Relaxed structures: Fm-3m NbN(100) on F-43m AlSb(100)

4 cells of NbN(100) on 2 of AlSb(100), with [01-1] along [001]; the film is strained by −1.0% and −1.0% in the plane and +0.6% along its normal. The learned potential PET-MAD placed the film on the substrate, for up to three pairs of terminations. DFT then relaxed up to 6 Å on each side of the interface, with the rest of the substrate held and the rest of the film rigid, and the same atoms of each slab alone.

The strained slab of Fm-3m NbN(100) alone (24 N and 24 Nb atoms), relaxed in r2SCAN+rVV10:
48
Lattice="4.3594 4.3594 0 -4.3594 4.3594 0 0 0 25.6" pbc="T T F"
N -0.012 4.227 7.134
N -2.184 6.374 7.133
N 2.175 6.374 7.133
N -0.012 8.586 7.134
Nb -0.005 2.053 7.461
Nb -2.192 4.19 7.46
Nb 2.168 4.19 7.46
Nb -0.005 6.412 7.461
N -0.099 1.923 9.535
Nb 2.083 2.119 9.456
Nb 0.081 4.114 9.456
N -2.097 4.311 9.534
N 2.262 4.311 9.534
N -0.099 6.282 9.535
Nb 2.083 6.479 9.456
Nb 0.081 8.474 9.456
N -4.262 4.3 11.668
N 0.098 4.3 11.668
N -2.293 6.293 11.668
N 2.067 6.293 11.668
Nb -0.118 2.125 11.759
Nb -2.077 4.109 11.757
Nb 2.282 4.109 11.757
Nb -0.118 6.485 11.759
N -0.009 2.027 13.899
N -2.189 4.206 13.899
Nb -0.01 4.206 13.899
N 2.17 4.206 13.899
Nb -2.189 6.386 13.899
N -0.009 6.386 13.899
Nb 2.17 6.386 13.899
Nb -0.009 8.566 13.899
N -0.006 4.207 16.068
N -2.186 6.386 16.068
N 2.173 6.386 16.068
N -0.006 8.566 16.068
Nb -0.005 2.028 16.27
Nb -2.185 4.208 16.27
Nb 2.175 4.208 16.27
Nb -0.005 6.388 16.27
Nb 0.001 4.207 18.197
Nb -2.179 6.386 18.197
Nb 2.18 6.386 18.197
Nb 0.001 8.566 18.197
N 0.001 2.028 18.48
N -2.178 4.207 18.48
N 2.181 4.207 18.48
N 0.001 6.387 18.48

The interface (16 Al, 24 N, 24 Nb and 16 Sb atoms), relaxed in r2SCAN+rVV10:
80
Lattice="4.3594 4.3594 0 -4.3594 4.3594 0 0 0 51.2" pbc="T T F"
Sb 2.084 4.363 6.877
Al 2.192 2.814 8.891
Al 2.196 5.917 8.885
Sb 0.013 2.181 10.286
Sb 0.017 6.556 10.28
Al -4.339 4.366 11.843
Al -0.022 4.369 11.831
Sb -2.18 4.359 13.371
Sb 2.18 4.359 13.371
Al -2.18 2.18 14.912
Al 2.18 2.18 14.912
Sb 0 2.18 16.454
Sb 0 6.539 16.454
Al 0 0 17.995
Al 0 4.359 17.995
Sb -2.18 4.359 19.536
Sb 2.18 4.359 19.536
Al -2.18 2.18 21.078
Al 2.18 2.18 21.078
Sb 0 2.18 22.619
Sb 0 6.539 22.619
Al 0 0 24.16
Al 0 4.359 24.16
Sb -2.18 4.359 25.701
Sb 2.18 4.359 25.701
Al -2.19 6.519 27.214
Al 2.125 6.556 27.267
Sb 0.029 2.307 28.819
Sb -0.064 6.616 28.783
Al 3.311 4.373 30.209
Al 0.502 4.489 30.37
Sb -2.694 5.042 30.782
N 2.144 4.35 33.034
N -0.085 6.578 32.989
Nb 4.263 4.319 33.234
Nb 0.039 4.489 33.211
N -0.095 2.227 33.279
Nb 2.061 2.198 33.292
N -2.206 4.353 33.333
Nb 2.089 6.499 33.361
Nb 2.054 4.421 35.294
Nb 0.002 6.537 35.284
Nb 0.046 2.162 35.436
N 4.212 4.352 35.431
N -2.162 2.255 35.464
N 2.221 2.272 35.473
N -0.131 4.346 35.491
Nb -2.327 4.467 35.474
Nb 2.008 2.082 37.648
N -0.172 2.301 37.641
N 2.205 4.27 37.581
N -0.163 6.649 37.571
Nb 0.036 0.117 37.653
N -2.138 4.256 37.661
Nb 0.047 4.49 37.688
Nb 1.996 6.431 37.686
Nb -0.054 2.204 39.825
N 2.125 2.204 39.825
Nb -2.234 4.384 39.825
N -0.054 4.384 39.825
Nb 2.126 4.384 39.825
N 4.305 4.384 39.825
Nb -0.054 6.564 39.825
N 2.125 6.564 39.825
N -0.051 2.205 41.994
N -2.231 4.384 41.994
N 2.129 4.384 41.994
N -0.051 6.564 41.994
Nb 2.13 2.206 42.196
Nb -0.05 4.386 42.196
Nb 4.31 4.386 42.196
Nb 2.13 6.565 42.196
Nb -0.044 2.204 44.122
Nb -2.224 4.384 44.122
Nb 2.136 4.384 44.122
Nb -0.044 6.564 44.122
N 2.136 2.205 44.406
N -0.043 4.385 44.406
N 4.316 4.385 44.406
N 2.136 6.565 44.406
